Relaxed structures from a DFT study of Mn at the Σ11 (332)[1-10] symmetric tilt grain boundary in fcc Cu

They can include metastable forms and reference structures, such as a clean host or a free molecule. Learned potentials proposed many of the starting structures, and made any amorphous part.

A slab (Cu247Mn, net moment 4.6 μB), relaxed in r2SCAN with the first 40 atoms held:
248
Lattice="10.1135 0 0 5.0567 11.8591 0 0 0 36.2" pbc="T T F"
Cu 3.795 3.041 16.538
Cu 6.323 3.041 16.538
Cu 8.852 3.041 16.538
Cu 11.379 3.041 16.538
Cu 2.531 0.816 16.65
Cu 5.059 0.816 16.65
Cu 7.587 0.816 16.65
Cu 10.115 0.816 16.65
Cu 6.323 10.397 17.02
Cu 8.852 10.397 17.02
Cu 11.379 10.397 17.02
Cu 13.908 10.397 17.02
Cu 3.795 6.149 17.54
Cu 6.323 6.149 17.54
Cu 8.852 6.149 17.54
Cu 11.379 6.149 17.54
Cu 5.059 8.313 17.496
Cu 7.587 8.313 17.496
Cu 10.115 8.313 17.496
Cu 12.644 8.313 17.496
Cu 1.266 0.22 18.663
Cu 3.795 0.22 18.663
Cu 6.323 0.22 18.663
Cu 8.852 0.22 18.663
Cu 2.531 2.384 18.707
Cu 5.059 2.384 18.707
Cu 7.587 2.384 18.707
Cu 10.115 2.384 18.707
Cu 3.795 4.467 19.183
Cu 6.323 4.467 19.183
Cu 8.852 4.467 19.183
Cu 11.379 4.467 19.183
Cu 5.059 6.745 19.553
Cu 7.587 6.745 19.553
Cu 10.115 6.745 19.553
Cu 12.644 6.745 19.553
Cu 6.323 8.971 19.665
Cu 8.852 8.971 19.665
Cu 11.379 8.971 19.665
Cu 13.908 8.971 19.665
Cu 6.321 11.563 6.494
Cu 8.85 11.563 6.493
Cu 11.378 11.563 6.494
Cu 13.906 11.563 6.493
Cu 5.057 9.448 6.795
Cu 7.586 9.448 6.795
Cu 10.114 9.448 6.795
Cu 12.642 9.448 6.795
Cu 3.793 7.311 7.145
Cu 6.322 7.311 7.146
Cu 8.85 7.311 7.145
Cu 11.378 7.311 7.146
Cu 2.529 5.165 7.497
Cu 5.057 5.165 7.498
Cu 7.586 5.165 7.498
Cu 10.114 5.165 7.497
Cu 3.794 3.02 7.849
Cu 6.322 3.021 7.849
Cu 8.851 3.02 7.849
Cu 11.379 3.02 7.848
Cu 2.529 0.906 8.237
Cu 5.058 0.906 8.237
Cu 7.586 0.906 8.237
Cu 10.114 0.906 8.237
Cu 6.323 10.574 8.699
Cu 8.851 10.574 8.699
Cu 11.379 10.574 8.699
Cu 13.908 10.574 8.699
Cu 5.059 8.39 9.037
Cu 7.588 8.39 9.037
Cu 10.116 8.39 9.037
Cu 12.644 8.39 9.037
Cu 3.794 6.219 9.392
Cu 6.323 6.219 9.392
Cu 8.851 6.219 9.391
Cu 11.379 6.219 9.391
Cu 2.531 4.052 9.753
Cu 5.059 4.052 9.754
Cu 7.588 4.052 9.754
Cu 10.116 4.052 9.753
Cu 1.268 1.911 10.166
Cu 3.796 1.911 10.166
Cu 6.324 1.911 10.166
Cu 8.853 1.911 10.166
Cu 5.061 11.649 10.59
Cu 7.59 11.649 10.59
Cu 10.118 11.649 10.59
Cu 12.646 11.649 10.59
Cu 6.326 9.474 10.935
Cu 8.854 9.474 10.935
Cu 11.382 9.474 10.935
Cu 13.911 9.474 10.935
Cu 5.061 7.298 11.287
Cu 7.59 7.298 11.286
Cu 10.118 7.298 11.286
Cu 12.646 7.298 11.286
Cu 3.797 5.125 11.653
Cu 6.325 5.125 11.653
Cu 8.854 5.125 11.653
Cu 11.382 5.125 11.653
Cu 2.531 2.976 12.062
Cu 5.059 2.976 12.062
Cu 7.588 2.976 12.062
Cu 10.116 2.976 12.062
Cu 1.266 0.861 12.523
Cu 3.794 0.861 12.523
Cu 6.322 0.861 12.523
Cu 8.851 0.861 12.523
Cu 10.114 10.546 12.85
Cu 5.058 10.546 12.85
Cu 7.586 10.546 12.85
Cu 12.643 10.546 12.85
Cu 3.792 8.378 13.187
Cu 6.321 8.378 13.187
Cu 8.849 8.378 13.187
Cu 11.377 8.378 13.187
Cu 5.057 6.207 13.545
Cu 7.586 6.207 13.545
Cu 10.114 6.207 13.545
Cu 12.642 6.207 13.545
Cu 3.794 4.03 13.945
Cu 6.322 4.029 13.945
Cu 8.851 4.029 13.945
Cu 11.379 4.029 13.945
Cu 2.53 1.956 14.467
Cu 5.058 1.956 14.467
Cu 7.587 1.956 14.467
Cu 10.115 1.956 14.467
Cu 6.323 11.605 14.766
Cu 8.852 11.605 14.766
Cu 11.38 11.605 14.766
Cu 13.908 11.605 14.766
Cu 5.059 9.427 15.109
Cu 7.587 9.427 15.109
Cu 10.115 9.427 15.109
Cu 12.644 9.427 15.109
Cu 3.795 7.3 15.439
Cu 6.324 7.3 15.439
Cu 8.852 7.3 15.439
Cu 11.381 7.3 15.439
Cu 2.531 5.068 15.775
Cu 5.059 5.069 15.775
Cu 7.588 5.068 15.775
Cu 10.116 5.069 15.775
Cu 5.06 11 20.428
Cu 7.588 10.999 20.427
Cu 10.116 10.999 20.427
Cu 12.645 11 20.428
Cu 1.268 1.371 20.765
Cu 3.797 1.371 20.764
Cu 6.325 1.371 20.764
Cu 8.853 1.372 20.765
Cu 2.531 3.498 21.096
Cu 5.06 3.497 21.094
Cu 7.589 3.498 21.096
Cu 10.117 3.498 21.098
Cu 3.796 5.675 21.436
Cu 6.325 5.675 21.436
Cu 8.853 5.675 21.438
Cu 11.381 5.675 21.438
Cu 5.06 7.886 21.733
Cu 7.589 7.886 21.735
Cu 10.117 7.885 21.735
Cu 12.644 7.886 21.735
Cu 6.324 9.961 22.256
Cu 8.852 9.961 22.257
Cu 11.38 9.961 22.258
Cu 13.909 9.961 22.256
Cu 2.531 0.279 22.66
Cu 5.059 0.278 22.659
Cu 7.587 0.279 22.66
Cu 10.115 0.279 22.66
Cu 1.266 2.448 23.021
Cu 3.794 2.447 23.017
Cu 6.322 2.447 23.017
Cu 8.851 2.448 23.022
Cu 2.53 4.615 23.356
Cu 5.059 4.615 23.351
Cu 7.589 4.615 23.356
Cu 10.116 4.616 23.36
Cu 3.795 6.791 23.675
Cu 6.325 6.791 23.675
Cu 8.853 6.79 23.681
Cu 11.381 6.79 23.681
Cu 5.061 8.908 24.135
Cu 7.59 8.907 24.137
Cu 10.118 8.907 24.138
Cu 12.646 8.907 24.137
Cu 6.327 11.056 24.549
Cu 13.913 11.056 24.549
Cu 8.856 11.056 24.551
Cu 11.384 11.056 24.552
Cu 2.535 1.369 24.922
Cu 5.064 1.367 24.92
Cu 7.592 1.369 24.923
Cu 10.12 1.37 24.925
Cu 3.8 3.541 25.269
Cu 6.328 3.541 25.268
Cu 8.858 3.543 25.278
Cu 11.384 3.543 25.278
Cu 2.536 5.717 25.61
Cu 5.064 5.72 25.605
Cu 7.592 5.717 25.611
Cu 10.121 5.718 25.621
Cu 3.8 7.842 26.025
Cu 6.326 7.842 26.025
Cu 8.856 7.84 26.03
Cu 11.384 7.841 26.03
Cu 5.062 9.98 26.448
Cu 7.591 9.98 26.448
Cu 10.119 9.979 26.45
Cu 12.648 9.98 26.448
Cu 1.268 0.287 26.811
Cu 3.797 0.288 26.816
Cu 6.327 0.289 26.816
Cu 8.855 0.287 26.811
Cu 2.533 2.463 27.175
Cu 5.063 2.461 27.17
Cu 7.593 2.463 27.175
Cu 10.12 2.47 27.198
Cu 3.801 4.647 27.498
Cu 6.323 4.647 27.498
Cu 8.856 4.644 27.524
Cu 11.382 4.644 27.523
Cu 7.582 6.835 27.945
Cu 12.655 6.835 27.945
Cu 5.061 6.837 27.954
Cu 10.119 6.831 27.959
Cu 6.326 8.945 28.352
Cu 8.856 8.937 28.355
Cu 11.381 8.937 28.355
Cu 13.911 8.945 28.353
Cu 5.061 11.086 28.705
Cu 7.598 11.076 28.704
Cu 10.118 11.085 28.706
Cu 12.638 11.077 28.705
Cu 1.29 1.352 29.061
Cu 3.803 1.375 29.064
Cu 6.321 1.375 29.065
Cu 8.834 1.353 29.062
Cu 2.564 3.526 29.42
Cu 5.061 3.521 29.411
Cu 7.558 3.527 29.419
Mn 10.118 3.498 29.659
Cu 3.804 5.646 29.704
Cu 6.318 5.646 29.704
Cu 8.835 5.7 29.727
Cu 11.401 5.698 29.725

A slab (Cu247Mn, net moment 4.7 μB), relaxed in r2SCAN with the first 40 atoms held:
248
Lattice="10.1135 0 0 5.0567 11.8591 0 0 0 36.2" pbc="T T F"
Cu 3.795 3.041 16.538
Cu 6.323 3.041 16.538
Cu 8.852 3.041 16.538
Cu 11.379 3.041 16.538
Cu 2.531 0.816 16.65
Cu 5.059 0.816 16.65
Cu 7.587 0.816 16.65
Cu 10.115 0.816 16.65
Cu 6.323 10.397 17.02
Cu 8.852 10.397 17.02
Cu 11.379 10.397 17.02
Cu 13.908 10.397 17.02
Cu 3.795 6.149 17.54
Cu 6.323 6.149 17.54
Cu 8.852 6.149 17.54
Cu 11.379 6.149 17.54
Cu 5.059 8.313 17.496
Cu 7.587 8.313 17.496
Cu 10.115 8.313 17.496
Cu 12.644 8.313 17.496
Cu 1.266 0.22 18.663
Cu 3.795 0.22 18.663
Cu 6.323 0.22 18.663
Cu 8.852 0.22 18.663
Cu 2.531 2.384 18.707
Cu 5.059 2.384 18.707
Cu 7.587 2.384 18.707
Cu 10.115 2.384 18.707
Cu 3.795 4.467 19.183
Cu 6.323 4.467 19.183
Cu 8.852 4.467 19.183
Cu 11.379 4.467 19.183
Cu 5.059 6.745 19.553
Cu 7.587 6.745 19.553
Cu 10.115 6.745 19.553
Cu 12.644 6.745 19.553
Cu 6.323 8.971 19.665
Cu 8.852 8.971 19.665
Cu 11.379 8.971 19.665
Cu 13.908 8.971 19.665
Cu 6.321 11.563 6.495
Cu 8.849 11.563 6.495
Cu 11.377 11.563 6.495
Cu 13.906 11.563 6.495
Cu 5.056 9.448 6.797
Cu 7.585 9.448 6.797
Cu 10.113 9.448 6.797
Cu 12.642 9.448 6.797
Cu 3.793 7.311 7.147
Cu 6.321 7.311 7.147
Cu 8.849 7.311 7.147
Cu 11.378 7.311 7.147
Cu 2.528 5.165 7.499
Cu 5.057 5.165 7.499
Cu 7.585 5.165 7.499
Cu 10.113 5.165 7.499
Cu 3.793 3.021 7.85
Cu 6.321 3.021 7.85
Cu 8.85 3.021 7.85
Cu 11.378 3.021 7.85
Cu 2.529 0.906 8.238
Cu 5.057 0.906 8.238
Cu 7.585 0.906 8.238
Cu 10.114 0.906 8.238
Cu 6.322 10.575 8.701
Cu 8.85 10.575 8.7
Cu 11.379 10.575 8.701
Cu 13.907 10.575 8.701
Cu 5.059 8.391 9.038
Cu 7.587 8.391 9.038
Cu 10.115 8.391 9.038
Cu 12.644 8.391 9.038
Cu 3.794 6.219 9.393
Cu 6.322 6.219 9.393
Cu 8.85 6.219 9.393
Cu 11.379 6.219 9.393
Cu 2.531 4.052 9.755
Cu 5.059 4.052 9.755
Cu 7.587 4.052 9.755
Cu 10.116 4.052 9.755
Cu 1.267 1.911 10.167
Cu 3.795 1.911 10.167
Cu 6.324 1.911 10.167
Cu 8.852 1.911 10.167
Cu 5.061 11.649 10.591
Cu 7.589 11.649 10.591
Cu 10.118 11.649 10.591
Cu 12.646 11.649 10.591
Cu 6.325 9.474 10.936
Cu 8.853 9.474 10.936
Cu 11.382 9.474 10.936
Cu 13.91 9.474 10.936
Cu 5.061 7.298 11.287
Cu 7.589 7.298 11.287
Cu 10.117 7.298 11.287
Cu 12.646 7.298 11.287
Cu 3.797 5.125 11.654
Cu 6.325 5.125 11.654
Cu 8.853 5.125 11.654
Cu 11.382 5.125 11.654
Cu 2.531 2.976 12.063
Cu 5.059 2.976 12.062
Cu 7.588 2.976 12.062
Cu 10.116 2.976 12.063
Cu 1.265 0.861 12.523
Cu 3.794 0.861 12.523
Cu 6.322 0.861 12.523
Cu 8.85 0.861 12.523
Cu 5.057 10.546 12.851
Cu 7.586 10.546 12.851
Cu 10.114 10.546 12.851
Cu 12.642 10.546 12.851
Cu 3.792 8.378 13.187
Cu 6.321 8.378 13.188
Cu 8.849 8.378 13.187
Cu 11.377 8.378 13.187
Cu 5.057 6.207 13.545
Cu 7.585 6.207 13.545
Cu 10.113 6.207 13.546
Cu 12.642 6.207 13.546
Cu 3.794 4.03 13.945
Cu 6.322 4.03 13.945
Cu 8.85 4.03 13.945
Cu 11.379 4.03 13.945
Cu 2.53 1.956 14.467
Cu 5.058 1.956 14.467
Cu 7.587 1.956 14.467
Cu 10.115 1.956 14.467
Cu 6.323 11.606 14.767
Cu 8.851 11.606 14.767
Cu 11.38 11.605 14.767
Cu 13.908 11.605 14.767
Cu 5.059 9.427 15.109
Cu 7.587 9.427 15.109
Cu 10.115 9.427 15.109
Cu 12.643 9.427 15.109
Cu 3.795 7.3 15.439
Cu 6.324 7.3 15.439
Cu 8.852 7.3 15.439
Cu 11.38 7.301 15.439
Cu 2.531 5.068 15.776
Cu 5.059 5.069 15.775
Cu 7.588 5.069 15.776
Cu 10.116 5.069 15.775
Cu 5.059 11 20.428
Cu 7.588 11 20.428
Cu 10.116 10.999 20.428
Cu 12.644 10.999 20.427
Cu 1.267 1.371 20.763
Cu 3.795 1.371 20.764
Cu 6.324 1.371 20.764
Cu 8.852 1.371 20.764
Cu 2.53 3.499 21.096
Cu 5.059 3.498 21.094
Cu 7.587 3.498 21.094
Cu 10.115 3.499 21.096
Cu 3.794 5.676 21.437
Cu 6.323 5.676 21.436
Cu 8.852 5.676 21.437
Cu 11.38 5.676 21.438
Cu 5.058 7.887 21.735
Cu 7.586 7.887 21.735
Cu 10.115 7.886 21.735
Cu 12.643 7.886 21.735
Cu 6.322 9.962 22.256
Cu 8.851 9.961 22.258
Cu 11.378 9.959 22.258
Cu 13.906 9.961 22.258
Cu 2.527 0.279 22.66
Cu 5.056 0.278 22.658
Cu 7.584 0.278 22.659
Cu 10.113 0.279 22.66
Cu 1.263 2.447 23.015
Cu 3.792 2.448 23.015
Cu 6.32 2.449 23.016
Cu 8.848 2.448 23.015
Cu 2.528 4.618 23.356
Cu 5.057 4.617 23.352
Cu 7.584 4.617 23.352
Cu 10.113 4.617 23.357
Cu 3.792 6.791 23.68
Cu 6.321 6.792 23.677
Cu 8.849 6.791 23.679
Cu 11.377 6.791 23.681
Cu 5.058 8.91 24.135
Cu 7.585 8.91 24.135
Cu 10.115 8.906 24.141
Cu 12.643 8.906 24.141
Cu 11.38 11.054 24.55
Cu 6.323 11.057 24.552
Cu 8.852 11.056 24.551
Cu 13.908 11.056 24.551
Cu 2.531 1.371 24.921
Cu 5.06 1.368 24.917
Cu 7.587 1.368 24.917
Cu 10.116 1.371 24.921
Cu 3.796 3.542 25.264
Cu 6.324 3.544 25.268
Cu 8.852 3.542 25.264
Cu 11.38 3.545 25.27
Cu 2.53 5.72 25.617
Cu 5.06 5.72 25.61
Cu 7.587 5.72 25.61
Cu 10.117 5.72 25.617
Cu 3.798 7.844 26.028
Cu 6.322 7.846 26.027
Cu 8.846 7.844 26.028
Cu 11.379 7.841 26.036
Cu 5.057 9.983 26.45
Cu 7.587 9.983 26.45
Cu 10.115 9.979 26.453
Cu 12.642 9.979 26.453
Cu 1.264 0.293 26.816
Cu 3.792 0.29 26.814
Cu 6.321 0.286 26.811
Cu 8.849 0.29 26.814
Cu 2.527 2.467 27.171
Cu 5.057 2.459 27.167
Cu 7.586 2.459 27.167
Cu 10.115 2.467 27.171
Cu 3.792 4.64 27.495
Cu 6.321 4.642 27.504
Cu 8.849 4.64 27.495
Cu 11.377 4.66 27.529
Cu 5.064 6.839 27.954
Cu 7.576 6.839 27.954
Cu 10.101 6.834 27.962
Cu 12.652 6.834 27.962
Cu 8.846 8.947 28.357
Cu 11.377 8.934 28.367
Cu 13.907 8.947 28.357
Cu 6.32 8.955 28.352
Cu 5.056 11.097 28.708
Cu 7.583 11.097 28.707
Cu 10.113 11.086 28.705
Cu 12.639 11.086 28.705
Cu 1.263 1.39 29.062
Cu 3.794 1.376 29.059
Cu 6.32 1.37 29.057
Cu 8.846 1.376 29.059
Cu 2.533 3.527 29.415
Cu 5.061 3.505 29.412
Cu 7.578 3.505 29.412
Cu 10.106 3.527 29.415
Cu 3.839 5.626 29.699
Cu 6.319 5.63 29.709
Cu 8.799 5.626 29.7
Mn 11.376 5.759 29.919

A slab (Cu247Mn, net moment 4.5 μB), relaxed in r2SCAN with the first 40 atoms held:
248
Lattice="10.1135 0 0 5.0567 11.8591 0 0 0 36.2" pbc="T T F"
Cu 3.795 3.041 16.538
Cu 6.323 3.041 16.538
Cu 8.852 3.041 16.538
Cu 11.379 3.041 16.538
Cu 2.531 0.816 16.65
Cu 5.059 0.816 16.65
Cu 7.587 0.816 16.65
Cu 10.115 0.816 16.65
Cu 6.323 10.397 17.02
Cu 8.852 10.397 17.02
Cu 11.379 10.397 17.02
Cu 13.908 10.397 17.02
Cu 3.795 6.149 17.54
Cu 6.323 6.149 17.54
Cu 8.852 6.149 17.54
Cu 11.379 6.149 17.54
Cu 5.059 8.313 17.496
Cu 7.587 8.313 17.496
Cu 10.115 8.313 17.496
Cu 12.644 8.313 17.496
Cu 1.266 0.22 18.663
Cu 3.795 0.22 18.663
Cu 6.323 0.22 18.663
Cu 8.852 0.22 18.663
Cu 2.531 2.384 18.707
Cu 5.059 2.384 18.707
Cu 7.587 2.384 18.707
Cu 10.115 2.384 18.707
Cu 3.795 4.467 19.183
Cu 6.323 4.467 19.183
Cu 8.852 4.467 19.183
Cu 11.379 4.467 19.183
Cu 5.059 6.745 19.553
Cu 7.587 6.745 19.553
Cu 10.115 6.745 19.553
Cu 12.644 6.745 19.553
Cu 6.323 8.971 19.665
Cu 8.852 8.971 19.665
Cu 11.379 8.971 19.665
Cu 13.908 8.971 19.665
Cu 6.321 11.563 6.495
Cu 8.849 11.563 6.495
Cu 11.377 11.563 6.495
Cu 13.906 11.563 6.495
Cu 5.057 9.448 6.796
Cu 7.585 9.448 6.796
Cu 10.113 9.448 6.796
Cu 12.642 9.448 6.796
Cu 3.793 7.311 7.147
Cu 6.321 7.311 7.147
Cu 8.849 7.311 7.147
Cu 11.378 7.311 7.147
Cu 2.528 5.165 7.499
Cu 5.057 5.165 7.499
Cu 7.585 5.165 7.499
Cu 10.113 5.165 7.499
Cu 3.793 3.02 7.85
Cu 6.322 3.02 7.85
Cu 8.85 3.021 7.85
Cu 11.378 3.021 7.85
Cu 2.529 0.906 8.238
Cu 5.057 0.906 8.238
Cu 7.586 0.906 8.238
Cu 10.114 0.906 8.238
Cu 6.322 10.574 8.7
Cu 8.851 10.574 8.7
Cu 11.379 10.574 8.7
Cu 13.907 10.574 8.7
Cu 5.059 8.391 9.038
Cu 7.587 8.391 9.038
Cu 10.115 8.391 9.038
Cu 12.644 8.391 9.038
Cu 3.794 6.219 9.393
Cu 6.322 6.219 9.393
Cu 8.85 6.219 9.393
Cu 11.379 6.219 9.393
Cu 2.531 4.052 9.755
Cu 5.059 4.052 9.755
Cu 7.587 4.052 9.755
Cu 10.116 4.052 9.755
Cu 1.267 1.911 10.167
Cu 3.795 1.911 10.167
Cu 6.324 1.911 10.167
Cu 8.852 1.911 10.167
Cu 5.061 11.649 10.591
Cu 7.589 11.649 10.591
Cu 10.118 11.649 10.591
Cu 12.646 11.649 10.591
Cu 6.325 9.474 10.936
Cu 8.853 9.474 10.936
Cu 11.382 9.474 10.936
Cu 13.91 9.474 10.936
Cu 5.061 7.298 11.287
Cu 7.589 7.298 11.287
Cu 10.117 7.298 11.287
Cu 12.646 7.298 11.287
Cu 3.797 5.125 11.654
Cu 6.325 5.125 11.654
Cu 8.853 5.125 11.654
Cu 11.382 5.125 11.654
Cu 2.531 2.976 12.062
Cu 5.059 2.976 12.062
Cu 7.588 2.976 12.062
Cu 10.116 2.976 12.062
Cu 1.265 0.861 12.523
Cu 3.794 0.861 12.523
Cu 6.322 0.861 12.523
Cu 8.85 0.861 12.523
Cu 5.057 10.546 12.851
Cu 7.586 10.546 12.851
Cu 10.114 10.546 12.851
Cu 12.642 10.546 12.851
Cu 3.792 8.378 13.188
Cu 6.32 8.378 13.187
Cu 8.849 8.378 13.187
Cu 11.377 8.378 13.187
Cu 5.057 6.207 13.545
Cu 7.585 6.207 13.546
Cu 10.113 6.207 13.545
Cu 12.642 6.207 13.545
Cu 3.794 4.029 13.945
Cu 6.322 4.03 13.945
Cu 8.85 4.029 13.945
Cu 11.379 4.029 13.945
Cu 2.53 1.956 14.467
Cu 5.058 1.956 14.468
Cu 7.587 1.956 14.467
Cu 10.115 1.956 14.467
Cu 6.323 11.606 14.767
Cu 8.851 11.606 14.767
Cu 11.38 11.605 14.767
Cu 13.908 11.606 14.767
Cu 5.059 9.428 15.109
Cu 7.587 9.428 15.109
Cu 10.115 9.427 15.109
Cu 12.644 9.427 15.109
Cu 3.795 7.3 15.439
Cu 6.324 7.301 15.439
Cu 8.852 7.3 15.439
Cu 11.38 7.3 15.439
Cu 2.531 5.068 15.776
Cu 5.059 5.069 15.775
Cu 7.588 5.069 15.775
Cu 10.116 5.069 15.775
Cu 5.059 11 20.428
Cu 7.588 11 20.428
Cu 10.116 10.999 20.427
Cu 12.644 10.999 20.427
Cu 1.267 1.37 20.766
Cu 3.795 1.37 20.765
Cu 6.324 1.37 20.764
Cu 8.852 1.37 20.765
Cu 2.53 3.497 21.095
Cu 5.058 3.496 21.094
Cu 7.587 3.496 21.094
Cu 10.116 3.497 21.096
Cu 3.794 5.676 21.436
Cu 6.323 5.675 21.434
Cu 8.852 5.676 21.436
Cu 11.38 5.675 21.436
Cu 5.058 7.886 21.733
Cu 7.587 7.887 21.733
Cu 10.115 7.887 21.734
Cu 12.642 7.887 21.734
Cu 6.322 9.961 22.256
Cu 8.85 9.961 22.258
Cu 11.378 9.961 22.258
Cu 13.907 9.961 22.257
Cu 2.527 0.278 22.663
Cu 5.056 0.277 22.659
Cu 7.584 0.277 22.659
Cu 10.113 0.278 22.662
Cu 1.263 2.447 23.022
Cu 3.79 2.447 23.019
Cu 6.319 2.447 23.015
Cu 8.849 2.447 23.019
Cu 5.056 4.616 23.349
Cu 7.585 4.616 23.349
Cu 2.527 4.615 23.354
Cu 10.114 4.615 23.354
Cu 3.791 6.791 23.677
Cu 6.321 6.791 23.674
Cu 8.85 6.792 23.677
Cu 11.377 6.791 23.677
Cu 5.058 8.906 24.136
Cu 7.586 8.906 24.136
Cu 10.115 8.908 24.138
Cu 12.643 8.908 24.139
Cu 6.323 11.056 24.552
Cu 8.852 11.056 24.552
Cu 11.38 11.056 24.553
Cu 13.908 11.056 24.552
Cu 2.53 1.367 24.927
Cu 5.059 1.368 24.919
Cu 7.588 1.368 24.919
Cu 10.117 1.367 24.927
Cu 3.795 3.543 25.268
Cu 6.324 3.545 25.262
Cu 8.852 3.543 25.268
Cu 11.38 3.541 25.275
Cu 2.531 5.718 25.61
Cu 5.059 5.719 25.605
Cu 7.588 5.719 25.605
Cu 10.116 5.718 25.61
Cu 3.793 7.841 26.029
Cu 6.322 7.839 26.027
Cu 8.852 7.841 26.029
Cu 11.379 7.84 26.03
Cu 5.058 9.978 26.444
Cu 7.586 9.977 26.444
Cu 10.114 9.982 26.451
Cu 12.643 9.982 26.451
Cu 1.264 0.292 26.835
Cu 3.791 0.29 26.816
Cu 6.321 0.292 26.817
Cu 8.85 0.29 26.816
Cu 2.525 2.457 27.187
Cu 5.059 2.468 27.163
Cu 7.583 2.468 27.164
Cu 10.118 2.457 27.187
Cu 6.321 4.649 27.497
Cu 11.378 4.641 27.506
Cu 3.796 4.65 27.5
Cu 8.845 4.65 27.5
Cu 5.057 6.835 27.951
Cu 7.583 6.835 27.951
Cu 10.115 6.828 27.954
Cu 12.639 6.828 27.954
Cu 6.32 8.94 28.35
Cu 8.858 8.932 28.351
Cu 11.377 8.942 28.353
Cu 13.897 8.932 28.351
Cu 5.034 11.06 28.703
Cu 7.606 11.06 28.703
Cu 10.118 11.087 28.71
Cu 12.635 11.087 28.71
Cu 3.825 1.383 29.063
Cu 6.32 1.386 29.06
Cu 8.815 1.384 29.062
Mn 1.263 1.344 29.304
Cu 5.06 3.534 29.408
Cu 7.58 3.534 29.408
Cu 2.549 3.562 29.415
Cu 10.091 3.562 29.415
Cu 6.32 5.65 29.703
Cu 3.801 5.669 29.711
Cu 8.838 5.669 29.711
Cu 11.377 5.657 29.712
